Relaxed crystal structures

CoZn3 (I4/mmm), relaxed in r2SCAN:
{"group": "I4/mmm", "cell": {"a": 3.584, "c": 7.92}, "sites": [["Co", "2a", 0, 0, 0], ["Zn", "2b", 0, 0, 0.5], ["Zn", "4d", 0, 0.5, 0.25]]}

Tc3Co (P63/mmc), relaxed in r2SCAN:
{"group": "P6_3/mmc", "cell": {"a": 5.328, "c": 4.278}, "sites": [["Tc", "6h", 0.8325, 0.665, 0.25], ["Co", "2c", "1/3", "2/3", 0.25]]}

Re3Co (P63/mmc), relaxed in r2SCAN:
{"group": "P6_3/mmc", "cell": {"a": 5.375, "c": 4.331}, "sites": [["Re", "6h", 0.8331, 0.6662, 0.25], ["Co", "2c", "1/3", "2/3", 0.25]]}

Y3Co (Pnma), relaxed in r2SCAN:
{"group": "Pnma", "cell": {"a": 6.993, "b": 9.518, "c": 6.349}, "sites": [["Y", "4c", 0.0449, 0.25, 0.1394], ["Y", "8d", 0.1746, 0.0687, 0.6781], ["Co", "4c", 0.388, 0.25, 0.9569]]}
